Relaxed surfaces of BaN39Ti30Mo6 (P-31m)

Miller indices refer to the conventional cell with roughly a = 5.1 Å, c = 34.0 Å. A slab's termination, or an adsorbate's site, needn't be the most stable one. Unless it was free, the lattice is the bulk crystal's, which may come from another functional.

A (0001) slab with Ba beyond the crystal's formula (2 Ba, 6 Mo, 39 N and 30 Ti atoms), relaxed in r2SCAN:
77
Lattice="5.1572 0 0 -2.5786 4.4663 0 0 0 49.8738" pbc="T T F"
Ba 0 0 8.163
N 3.468 0 10.127
N 0.845 1.463 10.127
N -1.734 3.003 10.127
Ti 1.742 0 11.08
Ti -0.871 1.509 11.08
Ti 1.708 2.958 11.08
N 0 0 12.431
N 2.579 1.489 12.416
N 0 2.978 12.416
Ti 3.44 0 13.666
Ti 0.859 1.487 13.666
Ti -1.72 2.979 13.666
N 1.719 0 14.87
N -0.859 1.489 14.87
N 1.719 2.978 14.87
Ti 0 0 16
Ti 2.579 1.489 16.004
Ti 0 2.978 16.004
N 3.438 0 17.364
N 0.86 1.489 17.364
N -1.719 2.977 17.364
Mo 1.719 0 18.668
Mo -0.859 1.489 18.668
Mo 1.719 2.978 18.668
N 3.438 0 19.977
N 0.86 1.489 19.977
N -1.719 2.978 19.977
Ti 0 0 21.329
Ti 2.579 1.489 21.329
Ti 0 2.978 21.329
N 1.719 0 22.476
N -0.86 1.489 22.476
N 1.719 2.977 22.476
Ti 3.438 0 23.678
Ti 0.859 1.489 23.678
Ti -1.719 2.978 23.678
N 0 0 24.937
N 2.579 1.489 24.937
N 0 2.978 24.937
Ti 1.719 0 26.196
Ti -0.859 1.489 26.196
Ti 1.719 2.978 26.196
N 3.438 0 27.398
N 0.86 1.489 27.398
N -1.719 2.977 27.398
Ti 0 0 28.545
Ti 2.579 1.489 28.545
Ti 0 2.978 28.545
N 1.719 0 29.897
N -0.86 1.489 29.897
N 1.719 2.978 29.897
Mo 3.438 0 31.206
Mo 0.859 1.489 31.206
Mo -1.719 2.978 31.206
N 1.72 0 32.51
N -0.86 1.489 32.51
N 1.719 2.977 32.51
Ti 0 0 33.873
Ti 2.579 1.489 33.87
Ti 0 2.978 33.87
N 3.438 0 35.004
N 0.859 1.489 35.004
N -1.719 2.978 35.004
Ti 1.717 0 36.208
Ti -0.859 1.487 36.208
Ti 1.72 2.979 36.208
N 0 0 37.443
N 2.579 1.489 37.458
N 0 2.978 37.458
Ti 3.415 0 38.794
Ti 0.871 1.509 38.794
Ti -1.708 2.958 38.794
N 1.689 0 39.746
N -0.845 1.463 39.746
N 1.734 3.003 39.746
Ba 0 0 41.711

A (0001) slab (2 Ba, 12 Mo, 78 N and 60 Ti atoms), relaxed in r2SCAN:
152
Lattice="5.1572 0 0 0 8.9326 0 0 0 49.8738" pbc="T T F"
Ba 5.114 0 8.279
N 0.841 1.436 10.137
N 0.862 4.466 10.132
N 0.841 7.497 10.137
N 3.465 0 10.155
N 3.443 2.947 10.156
N 3.443 5.986 10.156
Ti 1.715 2.987 10.961
Ti 4.291 4.466 10.961
Ti 1.715 5.946 10.961
Ti 1.748 0 11.095
Ti 4.281 1.528 11.112
Ti 4.281 7.405 11.112
N 2.582 1.485 12.44
N 0.004 2.976 12.427
N 2.572 4.466 12.415
N 0.004 5.956 12.427
N 2.582 7.448 12.44
N 0.013 0 12.475
Ti 3.43 2.987 13.648
Ti 0.849 4.466 13.624
Ti 3.43 5.946 13.648
Ti 3.454 0 13.682
Ti 0.874 1.487 13.664
Ti 0.874 7.445 13.664
N 1.723 0 14.873
N 4.302 1.496 14.87
N 1.721 2.984 14.862
N 4.301 4.466 14.855
N 1.721 5.948 14.862
N 4.302 7.437 14.87
Ti 0.004 0 16.019
Ti 2.58 1.487 16.016
Ti 0.005 2.98 16.005
Ti 2.586 4.466 16
Ti 0.005 5.953 16.005
Ti 2.58 7.446 16.016
N 3.441 0 17.367
N 0.862 1.49 17.366
N 3.442 2.978 17.364
N 0.862 4.466 17.364
N 3.442 5.954 17.364
N 0.862 7.443 17.366
Mo 1.722 0 18.67
Mo 4.301 1.491 18.669
Mo 1.722 2.979 18.667
Mo 4.3 4.466 18.667
Mo 1.722 5.953 18.667
Mo 4.301 7.442 18.669
N 3.44 0 19.98
N 0.861 1.49 19.98
N 3.439 2.978 19.979
N 0.86 4.466 19.979
N 3.439 5.955 19.979
N 0.861 7.443 19.98
Ti 0.001 0 21.33
Ti 2.579 1.488 21.329
Ti 0 2.978 21.329
Ti 2.58 4.466 21.329
Ti 0 5.955 21.329
Ti 2.579 7.444 21.329
N 1.72 0 22.477
N 4.298 1.489 22.477
N 1.719 2.978 22.477
N 4.298 4.466 22.477
N 1.719 5.955 22.477
N 4.298 7.444 22.477
Ti 3.439 0 23.678
Ti 0.86 1.489 23.678
Ti 3.439 2.978 23.678
Ti 0.86 4.466 23.678
Ti 3.439 5.955 23.678
Ti 0.86 7.444 23.678
N 0 0 24.937
N 2.579 1.489 24.937
N 0 2.977 24.937
N 2.579 4.466 24.937
N 0 5.955 24.937
N 2.579 7.444 24.937
Ti 1.719 0 26.196
Ti 4.297 1.488 26.196
Ti 1.718 2.978 26.196
Ti 4.297 4.466 26.196
Ti 1.718 5.955 26.196
Ti 4.297 7.444 26.196
N 3.438 0 27.397
N 0.859 1.489 27.397
N 3.438 2.977 27.397
N 0.859 4.466 27.397
N 3.438 5.955 27.397
N 0.859 7.444 27.397
Ti 5.156 0 28.545
Ti 2.578 1.489 28.545
Ti 0 2.978 28.545
Ti 2.578 4.466 28.544
Ti 0 5.955 28.545
Ti 2.578 7.444 28.545
N 1.718 0 29.895
N 4.297 1.488 29.895
N 1.718 2.977 29.894
N 4.295 4.466 29.893
N 1.718 5.956 29.894
N 4.297 7.444 29.895
Mo 3.436 0 31.207
Mo 0.857 1.487 31.207
Mo 3.435 2.976 31.205
Mo 0.857 4.466 31.204
Mo 3.435 5.957 31.205
Mo 0.857 7.446 31.207
N 1.716 0 32.51
N 4.294 1.488 32.51
N 1.716 2.976 32.507
N 4.295 4.466 32.507
N 1.716 5.956 32.507
N 4.294 7.444 32.51
Ti 5.15 0 33.874
Ti 2.574 1.487 33.869
Ti 5.156 2.979 33.858
Ti 2.575 4.466 33.855
Ti 5.156 5.953 33.858
Ti 2.574 7.446 33.869
N 3.434 0 35.019
N 0.858 1.482 35.012
N 3.434 2.97 35.004
N 0.856 4.466 35.001
N 3.434 5.962 35.004
N 0.858 7.451 35.012
Ti 1.73 0 36.25
Ti 4.306 1.48 36.226
Ti 1.705 2.979 36.21
Ti 4.281 4.466 36.192
Ti 1.705 5.954 36.21
Ti 4.306 7.453 36.226
N 2.574 1.49 37.447
N 5.154 2.981 37.433
N 2.565 4.466 37.399
N 5.154 5.951 37.433
N 2.574 7.443 37.447
N 0.007 0 37.459
Ti 3.455 2.938 38.762
Ti 0.83 4.466 38.779
Ti 3.455 5.994 38.762
Ti 3.445 0 38.913
Ti 0.864 1.48 38.913
Ti 0.864 7.453 38.913
N 1.717 0 39.741
N 4.293 1.519 39.718
N 1.738 3.031 39.737
N 4.271 4.466 39.719
N 1.738 5.902 39.737
N 4.293 7.413 39.718
Ba 2.622 4.466 41.595
